Relaxed surfaces of La3SnN (R-3m)

Miller indices refer to the conventional cell with roughly a = 7.1 Å, c = 26.6 Å. A slab's termination, or an adsorbate's site, needn't be the most stable one. Unless it was free, the lattice is the bulk crystal's, which may come from another functional.

A (10-11) slab (36 La, 12 N and 12 Sn atoms), relaxed in PBEsol:
60
Lattice="7.0809 0 0 0 18.1635 0 0 0 27.5897" pbc="T T F"
La 3.54 0.3 7.97
Sn 0 18.124 8.23
La 3.54 12.449 9.144
La 0 3.181 9.237
Sn 3.54 3.334 9.43
Sn 0 12.512 9.351
La 1.752 15.543 9.442
La 5.329 15.543 9.442
La 1.661 6.405 9.48
La 5.42 6.405 9.48
N 3.54 17.321 9.948
N 0 8.039 10.167
La 1.693 9.782 10.694
La 5.388 9.782 10.694
N 3.54 14.334 10.718
N 0 5.236 10.821
La 1.772 0.686 10.983
La 5.309 0.686 10.983
N 3.54 11.426 11.327
N 0 2.365 11.591
La 1.811 13.089 12.133
La 5.269 13.089 12.133
La 1.721 4.048 12.226
La 5.36 4.048 12.226
Sn 3.54 7.097 12.318
La 3.54 16.215 12.391
La 0 7.156 12.47
Sn 0 16.136 12.452
La 3.54 10.408 13.659
Sn 0 10.466 13.667
La 0 1.434 13.931
Sn 3.54 1.377 13.922
La 3.54 4.686 15.12
Sn 3.54 13.87 15.138
La 0 13.79 15.199
Sn 0 4.745 15.272
La 1.819 7.794 15.364
La 5.261 7.794 15.364
La 1.729 16.916 15.457
La 5.352 16.916 15.457
N 3.54 9.477 15.998
N 0 0.417 16.263
La 1.768 11.157 16.607
La 5.313 11.157 16.607
N 3.54 6.606 16.769
La 1.847 2.06 16.896
La 5.234 2.06 16.896
N 0 15.672 16.872
N 3.54 3.803 17.423
N 0 12.685 17.641
La 1.88 5.437 18.11
La 5.201 5.437 18.11
La 1.789 14.462 18.147
La 5.292 14.462 18.147
Sn 0 8.508 18.16
Sn 3.54 17.494 18.239
La 3.54 8.661 18.353
La 0 17.557 18.445
Sn 3.54 11.882 19.359
La 0 11.542 19.619

A (10-14) slab (54 La, 18 N and 18 Sn atoms), relaxed in PBEsol with the first 34 atoms held:
90
Lattice="12.0479 0 0 0 14.1617 0 0 0 29.1516" pbc="T T F"
La 9.335 1.747 12.324
La 9.335 5.334 12.324
La 9.335 8.828 12.324
La 9.335 12.415 12.324
N 7.556 0 12.594
N 7.556 7.081 12.594
La 5.805 1.77 12.82
La 5.805 5.311 12.82
La 5.805 8.851 12.82
La 5.805 12.392 12.82
N 4.055 3.54 13.046
N 4.055 10.621 13.046
La 2.276 1.793 13.316
La 2.276 5.288 13.316
La 2.276 8.874 13.316
La 2.276 12.368 13.316
Sn 11.449 0 14.563
La 11.443 3.54 14.605
Sn 11.449 7.081 14.563
La 11.443 10.621 14.605
La 7.886 0 15.072
N 1.862 3.54 15.072
Sn 7.886 3.54 15.072
La 7.886 7.081 15.072
N 1.862 10.621 15.072
Sn 7.886 10.621 15.072
La 4.33 3.54 15.539
La 4.33 10.621 15.539
Sn 4.323 0 15.581
Sn 4.323 7.081 15.581
La 1.448 1.793 16.828
La 1.448 5.288 16.828
La 1.448 8.874 16.828
La 1.448 12.368 16.828
La 4.896 2.008 7.94
La 4.896 9.089 7.94
La 1.23 1.919 8.144
La 1.23 9 8.144
N 3.182 3.273 8.172
N 3.182 10.354 8.172
La 2.089 5.503 8.323
La 2.089 12.584 8.323
N 0.181 6.893 8.622
N 0.181 13.974 8.622
La 10.377 5.5 8.705
La 10.377 12.581 8.705
La 9.881 1.816 9.004
La 9.881 8.897 9.004
Sn 7.21 3.458 10.103
Sn 7.21 10.539 10.103
La 7.169 6.937 10.152
La 7.169 14.018 10.152
N 9.825 7.035 10.5
N 9.825 14.116 10.5
Sn 3.717 0.125 10.611
La 3.698 3.628 10.629
Sn 3.717 7.206 10.611
La 3.698 10.709 10.629
Sn 0.132 3.556 11.013
Sn 0.132 10.637 11.013
La 0.208 0.075 11.096
La 0.208 7.156 11.096
La 9.966 1.75 17.25
La 9.966 8.831 17.25
N 11.74 3.553 17.333
La 9.915 5.315 17.307
N 11.74 10.634 17.333
La 9.915 12.396 17.307
La 6.353 1.78 17.602
La 6.353 8.86 17.602
N 8.162 0.042 17.689
N 8.162 7.123 17.689
La 6.323 5.434 18.001
La 6.323 12.515 18.001
Sn 3.515 3.583 18.937
Sn 3.515 10.664 18.937
Sn 12.022 0.01 19.311
Sn 12.022 7.091 19.311
La 3.478 0.037 19.353
La 3.478 7.117 19.353
La 12.021 3.51 19.63
La 12.021 10.591 19.63
N 5.856 0.532 19.737
N 5.856 7.613 19.737
Sn 8.501 3.544 19.805
Sn 8.501 10.625 19.805
La 8.422 0.054 20.01
La 8.422 7.135 20.01
La 5.727 2.401 20.936
La 5.727 9.482 20.936

A (01-12) slab (18 La, 6 N and 6 Sn atoms), relaxed in PBEsol:
30
Lattice="7.0809 0 0 0 9.7474 0 0 0 26.7736" pbc="T T F"
La 6.047 1.308 8.108
La 3.471 4.002 8.21
Sn 7 4.362 8.445
N 4.163 1.971 9.027
La 1.689 6.661 10.237
La 5.201 6.713 10.229
N 3.458 4.808 10.401
La 3.354 0.154 10.474
Sn 7 0.032 10.837
La 1.648 3.105 11.01
La 5.193 3.119 11.119
N 3.455 7.646 11.689
La 3.416 5.389 12.949
Sn 6.971 5.397 12.989
La 1.648 8.45 13.392
La 5.189 8.473 13.381
Sn 3.431 1.779 13.785
La 6.957 1.787 13.825
N 6.995 9.277 15.084
La 1.653 4.057 15.654
La 5.188 4.071 15.764
Sn 3.46 7.143 15.936
La 6.895 7.022 16.3
N 6.998 2.368 16.373
La 1.661 0.463 16.545
La 5.23 0.515 16.537
N 0.623 5.204 17.747
Sn 3.46 2.814 18.328
La 7.012 3.174 18.563
La 2.506 5.868 18.666

A (01-15) slab (27 La, 9 N and 9 Sn atoms), relaxed in PBEsol with the first 17 atoms held:
45
Lattice="7.0809 0 0 3.5404 13.5187 0 0 0 27.6816" pbc="T T F"
La 5.334 6.946 11.834
La 8.828 6.946 11.834
La 1.77 1.929 12.304
La 5.311 1.929 12.304
N 7.081 8.688 12.304
La 5.334 10.43 12.775
La 8.828 10.43 12.775
La 3.54 4.598 13.867
Sn 7.081 4.64 13.875
N 3.54 2.098 14.061
Sn 3.54 13.129 14.311
La 7.081 13.129 14.311
N 7.081 10.642 14.562
Sn 3.54 8.1 14.748
La 7.081 8.142 14.756
La 1.793 2.31 15.848
La 5.288 2.31 15.848
La 5.007 11.567 7.975
N 3.819 13.294 8.327
La 1.805 6.569 8.469
La 5.307 6.639 8.451
La 5.488 1.207 8.676
La 1.73 1.661 8.814
N 7.085 6.742 9.918
Sn 3.616 9.185 9.907
La 7.228 9.39 9.933
Sn 3.546 4.28 10.303
N 7.05 1.697 10.444
La 7.045 4.22 10.478
Sn 6.982 12.804 10.67
La 3.43 12.715 10.804
La 9.009 10.769 16.147
La 5.323 10.795 16.333
N 3.549 4.016 16.428
La 5.358 5.822 16.848
La 1.755 5.831 16.889
Sn 7.102 13.491 17.69
Sn 7.131 8.539 18.111
La 3.635 13.378 18.08
Sn 7.079 3.351 18.427
N 3.558 6.171 18.374
N 3.022 11.062 18.371
La 3.643 8.453 18.598
La 3.574 3.775 18.794
La 8.228 11.132 19.539

A (10-11) slab (18 La, 6 N and 6 Sn atoms), relaxed in PBEsol with the first 14 atoms held:
30
Lattice="7.0809 0 0 -3.5404 9.0817 0 0 0 26.2649" pbc="T T F"
La 1.77 0.69 10.807
La 5.311 0.69 10.807
N 0 5.231 10.807
N 0 2.322 11.479
La 1.747 4.001 12.127
La 5.334 4.001 12.127
La 0 7.142 12.436
Sn 3.54 7.116 12.47
La 0 1.38 13.795
Sn 3.54 1.38 13.795
Sn 0 4.727 15.12
La 3.54 4.7 15.153
La -1.793 7.841 15.463
La 1.793 7.841 15.463
La 3.54 0.147 7.866
Sn 3.54 8.947 8.143
La 0 3.184 9.141
Sn 3.54 3.278 9.314
La -1.779 6.38 9.476
La 1.779 6.38 9.476
N 0 8.167 9.888
N 0 0.413 16.17
La 1.832 2.041 16.829
La 5.248 2.041 16.829
N 3.54 6.606 16.81
N 3.54 3.762 17.401
La -1.861 5.362 18.133
La 1.861 5.362 18.133
Sn 0 8.364 18.237
La 3.54 8.492 18.419

A (11-26) slab (36 La, 12 N and 12 Sn atoms), relaxed in PBEsol with the first 22 atoms held:
60
Lattice="12.0479 0 0 -4.1616 11.5368 0 0 0 27.6318" pbc="T T F"
La 9.967 2.509 11.966
La 7.886 8.277 11.966
N 8.217 0.791 12.45
La 1.448 2.724 12.414
Sn -0.599 8.476 12.435
La 4.33 4.836 12.919
La 2.276 10.614 12.883
N 1.862 5.018 13.349
Sn 7.886 5.018 13.349
La 5.805 10.786 13.349
La -0.605 5.2 13.778
La -2.713 10.959 13.814
N 7.556 9.245 14.248
Sn 4.323 1.56 14.262
La 2.276 7.312 14.283
La 7.886 1.758 14.731
La 5.805 7.527 14.731
Sn -0.599 1.957 15.2
N 4.055 5.809 15.214
La -2.713 7.742 15.178
La 2.276 4.095 15.647
La 0.168 9.853 15.683
La 2.257 0.729 8.045
La 5.704 1.159 8.493
N -0.45 10.843 8.787
Sn 8.486 3.098 9.059
La -0.124 3.145 9.218
La -2.281 8.982 9.338
La 1.345 9.408 9.547
La 6.47 5.846 9.699
Sn 3.497 3.278 9.757
N 8.208 7.197 9.812
La 4.442 11.378 10.177
N 6.002 0.014 10.546
Sn 0.127 0.051 10.626
La 9.966 5.732 10.614
La 1.608 5.912 11.033
La 3.552 0.144 11.227
N -0.231 4.173 11.24
La 6.451 2.358 11.594
Sn 4.298 8.11 11.55
La 5.813 4.15 15.963
Sn 3.721 10.041 16.046
N -2.387 9.973 16.255
La 9.387 4.402 16.363
La 7.204 10.08 16.568
Sn 0.035 6.617 16.936
La 2.247 0.859 16.959
N 7.606 2.733 17.113
La 3.774 6.723 17.458
La 5.784 0.847 17.719
Sn 7.353 6.833 17.78
N -0.164 10.935 17.768
La 9.428 1.498 18.094
La 0.341 3.687 18.303
La -1.652 9.36 18.4
Sn 3.799 3.479 18.513
N 9.946 3.717 18.806
La 7.091 3.866 19.134
La -2.069 5.796 19.504

A (11-20) slab (27 La, 9 N and 9 Sn atoms), relaxed in PBEsol:
45
Lattice="9.7474 0 0 4.6037 11.1336 0 0 0 26.2613" pbc="T T F"
La 3.009 0.207 8.025
La 11.284 10.813 7.974
La 8.625 2.959 8.116
N 4.902 0.097 9.538
N 7.629 1.377 9.451
La 5.319 2.531 9.567
La 8.93 8.603 9.599
Sn 1.811 2.873 9.728
N 6.886 9.955 9.714
Sn 7.225 5.433 9.771
Sn 12.39 8.257 9.813
La 4.627 11.042 9.769
La 5.847 8.237 11.215
La 3.992 5.323 11.308
La 10.281 5.748 11.301
La 11.213 10.976 11.417
La 3.206 0.234 11.495
La 8.379 2.722 11.491
Sn 5.303 2.578 13.131
La 1.801 3.083 13.131
N 9.363 4.329 13.131
N 2.332 5.558 13.131
La 7.167 5.612 13.131
N 4.999 6.861 13.131
La 12.525 8.018 13.131
Sn 9.047 8.612 13.131
Sn 4.633 11.087 13.131
La 3.206 0.234 14.766
La 8.379 2.722 14.77
La 11.213 10.976 14.844
La 3.992 5.323 14.953
La 10.281 5.748 14.961
La 5.847 8.237 15.046
Sn 12.39 8.257 16.448
Sn 1.811 2.873 16.533
Sn 7.225 5.433 16.49
N 6.886 9.955 16.547
La 4.627 11.042 16.492
N 4.902 0.097 16.723
La 5.319 2.531 16.695
La 8.93 8.603 16.662
N 7.629 1.377 16.81
La 8.625 2.959 18.146
La 3.009 0.207 18.237
La 11.284 10.813 18.287

A (12-38) slab (54 La, 18 N and 18 Sn atoms), relaxed in PBEsol with the first 32 atoms held:
90
Lattice="12.0479 0 0 3.7246 16.7838 0 0 0 27.0408" pbc="T T F"
La 5.805 5.119 11.62
La 13.692 13.511 11.62
La 5.173 13.797 12.026
La 9.335 5.366 12.051
Sn 12.21 7.549 12.141
La 8.055 15.963 12.177
N 11.941 11.897 12.38
La 3.725 7.822 12.57
N 5.587 16.214 12.57
Sn 11.611 16.214 12.57
N 7.556 3.747 12.761
Sn 7.288 8.095 13
La 15.167 16.464 12.964
La 2.276 1.846 13.114
La 10.163 10.277 13.089
La 5.805 2.132 13.52
La 13.692 10.524 13.52
La 9.335 2.418 13.927
La 5.173 10.771 13.951
Sn 8.048 12.953 14.041
La 12.216 4.584 14.077
N 4.055 0.517 14.28
Sn 3.725 4.834 14.47
N 9.749 4.834 14.47
La 11.611 13.226 14.47
N 3.394 9.151 14.661
La 7.281 5.085 14.864
Sn 3.126 13.5 14.9
La 10.163 7.251 15.014
La 6.001 15.682 14.99
La 13.692 7.537 15.421
La 9.53 15.929 15.421
La 9.407 2.728 7.879
La 9.002 11.35 8.349
La 1.514 3.036 8.379
La 4.394 5.025 8.504
Sn 12.245 13.654 8.65
N 8.239 1.032 8.682
N 1.762 5.244 8.789
La 3.79 13.447 8.833
La 10.199 16.381 8.897
Sn 7.897 5.461 8.979
La 2.242 7.589 9.226
N 7.6 9.733 9.186
La 11.381 5.524 9.271
Sn 7.297 14.027 9.4
La 5.852 8.229 9.498
La 13.729 16.447 9.702
La 5.368 16.639 10.136
La 9.312 8.433 10.209
La 12.242 10.695 10.241
Sn 4.252 2.194 10.303
N 3.999 6.444 10.371
N 3.515 14.953 10.518
N 9.8 10.909 10.55
La 7.722 2.413 10.727
Sn 3.714 10.757 10.783
Sn 11.447 2.653 10.989
La 7.184 11.065 11.148
La 10.13 13.281 11.217
La 2.247 4.849 11.314
La 5.202 7.725 15.738
La 13.092 16.173 15.697
La 8.041 9.99 15.783
Sn 12.124 1.596 15.876
Sn 11.553 10.226 16.346
N 11.931 5.948 16.387
N 5.591 10.107 16.468
La 3.861 1.695 16.636
N 11.349 14.593 16.662
Sn 7.376 2.042 16.752
La 3.063 10.368 16.773
La 9.97 4.376 16.866
La 6.062 12.521 17.013
La 9.485 12.927 17.251
La 1.683 4.414 17.459
Sn 8.185 7.153 17.749
La 3.993 15.603 17.662
La 13.103 13.458 17.834
N 3.679 3.507 17.981
Sn 7.47 15.387 17.966
N 7.883 11.022 18.114
La 5.351 4.78 18.216
La 11.797 7.315 18.2
N 13.62 15.818 18.21
Sn 3.155 7.387 18.377
La 10.95 15.967 18.544
La 10.11 1.253 18.558
La 5.98 9.473 18.676
La 9.503 9.95 19.021

A (21-31) slab (45 La, 15 N and 15 Sn atoms), relaxed in PBEsol with the first 31 atoms held:
75
Lattice="9.7474 0 0 2.0318 17.0716 0 0 0 28.9538" pbc="T T F"
N 6.767 10.401 12.158
La 3.093 0.654 12.438
La 8.966 9.221 12.408
Sn 2.772 8.595 12.54
La 6.655 0.09 12.558
Sn 7.176 6.18 13.052
La 3.318 14.716 13.052
La 7.697 12.27 13.547
Sn 1.832 3.765 13.564
La 5.385 3.139 13.697
La 1.511 11.706 13.667
N 7.584 1.959 13.947
N 4.874 0.734 14.207
La 9.747 0.734 14.207
La 5.89 9.27 14.207
N 4.195 16.581 14.467
La 10.268 6.834 14.747
La 6.394 15.401 14.717
Sn 9.947 14.775 14.849
La 4.083 6.27 14.867
La 8.461 3.824 15.361
Sn 4.604 12.36 15.361
La 3.093 1.379 15.856
Sn 9.007 9.945 15.873
La 6.655 0.814 15.976
La 2.813 9.319 16.006
N 5.012 8.139 16.256
N 2.302 6.914 16.516
La 7.176 6.914 16.516
La 3.318 15.45 16.516
N 9.339 5.689 16.776
La 10.237 5.454 7.953
La 4.173 4.876 8.104
La 8.323 2.257 8.759
La 2.785 7.801 9.099
Sn 9.123 8.419 9.196
N 4.896 6.604 9.436
N 2.265 5.397 9.623
La 7.165 5.599 9.705
N 9.297 4.089 9.758
La 1.863 3.003 10.128
La 1.456 11.074 10.239
La 7.712 11.57 10.152
Sn 5.397 2.664 10.333
La 5.916 8.529 10.705
Sn 9.7 0.196 10.907
La 10.12 14.085 11.295
La 10.278 6.026 11.35
La 4.02 5.571 11.512
Sn 6.522 14.548 11.501
N 2.371 12.803 11.705
N 9.465 11.621 11.854
La 4.583 11.7 11.874
La 8.526 3.189 12.029
Sn 5.403 4.005 16.991
La 1.831 4.504 17.038
La 11.216 12.441 17.028
La 7.754 12.928 17.013
Sn 9.72 1.572 17.464
La 5.919 10.065 17.534
Sn 6.564 15.877 18.007
La 10.348 7.585 18.173
La 4.207 7.033 18.314
La 10.101 15.565 18.36
N 2.349 14.197 18.503
La 8.307 4.553 18.668
La 4.608 13.186 18.68
N 9.467 13.054 18.871
N 6.756 11.797 19.215
Sn 2.852 10.202 19.298
La 9.098 10.645 19.32
Sn 7.293 7.821 19.658
La 7.704 13.771 20.339
La 1.608 13.167 20.426
La 5.84 10.515 20.873

A (10-14) slab (27 La, 9 N and 9 Sn atoms), relaxed in PBEsol with the first 15 atoms held:
45
Lattice="7.0809 0 0 0 12.0479 0 0 0 27.9049" pbc="T T F"
La 1.747 9.335 12.324
La 5.334 9.335 12.324
N 0 7.556 12.594
La 1.77 5.805 12.82
La 5.311 5.805 12.82
N 3.54 4.055 13.046
La 1.793 2.276 13.316
La 5.288 2.276 13.316
Sn 0 11.449 14.563
La 3.54 11.443 14.605
N 3.54 1.862 15.072
La 0 7.886 15.072
Sn 3.54 7.886 15.072
La 3.54 4.33 15.539
Sn 0 4.323 15.581
La 1.899 5.218 7.936
La 5.182 5.218 7.936
N 3.54 3.558 8.072
La 1.77 1.675 8.343
La 5.311 1.675 8.343
N 0 11.998 8.568
La 1.647 10.178 8.774
La 5.434 10.178 8.774
Sn 3.54 7.262 10.086
La 0 7.236 10.179
Sn 0 3.74 10.488
N 0 9.82 10.538
La 3.54 3.711 10.631
Sn 3.54 0.14 10.971
La 0 0.203 11.091
La 1.776 1.524 16.847
La 5.305 1.524 16.847
La 1.753 9.947 17.326
La 5.328 9.947 17.326
N 3.54 11.768 17.291
N 0 8.176 17.689
La 1.761 6.301 17.897
La 5.32 6.301 17.897
Sn 3.54 3.492 18.891
Sn 0 0.006 19.271
N 0 5.837 19.456
La 3.54 0.014 19.606
La 0 3.631 19.705
Sn 3.54 8.566 19.703
La 0 8.221 20.058

A (10-14) slab (27 La, 9 N and 9 Sn atoms), relaxed in PBEsol:
45
Lattice="7.0809 0 0 0 12.0479 0 0 0 29.1516" pbc="T T F"
La 5.668 9.938 8.004
N 6.839 8.205 8.164
La 1.635 6.772 8.372
La 5.343 6.311 8.471
La 0.01 3.439 9.635
Sn 3.545 3.63 9.734
N 0.045 6.037 10.016
La 3.38 0.078 10.053
Sn 7.006 11.993 10.245
Sn 3.676 8.484 10.529
La 0.207 8.545 10.697
La 1.763 5.634 11.832
La 5.369 5.637 11.876
N 7.065 3.861 12.04
N 3.493 0.29 12.327
La 1.724 2.085 12.383
La 5.282 2.097 12.378
La 1.748 10.548 12.848
La 5.26 10.555 12.801
Sn 7.068 7.755 14.089
La 3.544 7.721 14.182
La 0.023 4.162 14.576
Sn 3.534 4.162 14.576
N 3.504 10.186 14.576
La 3.544 0.603 14.97
Sn 7.068 0.568 15.062
La 1.748 9.823 16.303
La 5.26 9.816 16.351
La 1.724 6.239 16.768
La 5.282 6.226 16.774
N 3.493 8.033 16.825
N 7.065 4.463 17.112
La 1.763 2.689 17.319
La 5.369 2.686 17.276
La 0.207 11.826 18.455
Sn 3.676 11.887 18.623
Sn 7.006 8.378 18.906
N 0.045 2.286 19.136
La 3.38 8.245 19.099
Sn 3.545 4.693 19.417
La 0.01 4.884 19.517
La 5.343 2.012 20.681
La 1.635 1.551 20.779
N 6.839 0.118 20.988
La 5.668 10.433 21.148

A (11-26) slab (36 La, 12 N and 12 Sn atoms), relaxed in PBEsol with the first 22 atoms held:
60
Lattice="12.0479 0 0 -4.1616 11.5368 0 0 0 26.6612" pbc="T T F"
La 3.119 2.198 11.444
La 1.011 7.956 11.48
La 6.001 4.309 11.948
N -0.768 6.242 11.913
Sn 3.886 10.094 11.927
La 9.53 4.524 12.396
La 7.449 10.293 12.396
La 1.011 4.739 12.844
N 7.78 2.806 12.879
Sn -1.036 10.491 12.865
La 6.001 1.092 13.313
La 3.893 6.851 13.349
La 9.53 1.265 13.778
N 1.425 7.033 13.778
Sn 7.449 7.033 13.778
La 1.011 1.437 14.244
La -1.042 7.215 14.208
Sn 3.886 3.575 14.692
La 1.839 9.327 14.713
N 7.119 11.26 14.677
La 7.449 3.774 15.16
La 5.368 9.542 15.16
La 7.694 8.138 7.924
La 1.599 2.732 8.371
La 3.208 8.21 8.434
N 5.385 8.654 8.372
Sn -0.446 8.586 8.592
La 5.182 3.105 8.759
N 3.257 1.518 9.05
La 5.919 10.797 9.187
Sn 8.013 5.18 9.422
La -2.473 10.967 9.561
La -0.6 5.394 9.657
N 7.696 9.334 10
La 0.994 11.352 9.957
Sn 3.077 5.359 10.164
La 8.138 1.982 10.587
La 5.91 7.592 10.642
N 5.583 2.096 10.831
Sn -0.359 2.019 11.016
La -2.578 7.835 11.083
Sn -1.107 3.919 15.64
La -3.098 9.714 15.561
La 3.941 0.314 15.995
N 3.577 7.863 15.96
La 1.725 6.163 16.102
Sn 7.454 0.573 16.454
N 1.439 0.467 16.594
La 5.47 6.241 16.687
La 10.995 0.514 16.972
La 9.008 6.464 17.189
Sn -0.258 8.658 17.256
La 1.746 2.769 17.42
N 7.351 4.632 17.513
La 3.275 9.035 17.895
La 5.36 2.799 17.98
Sn 6.841 8.936 18.068
N 3.53 1.481 18.222
La 8.892 3.198 18.218
La -1.955 11.144 18.708
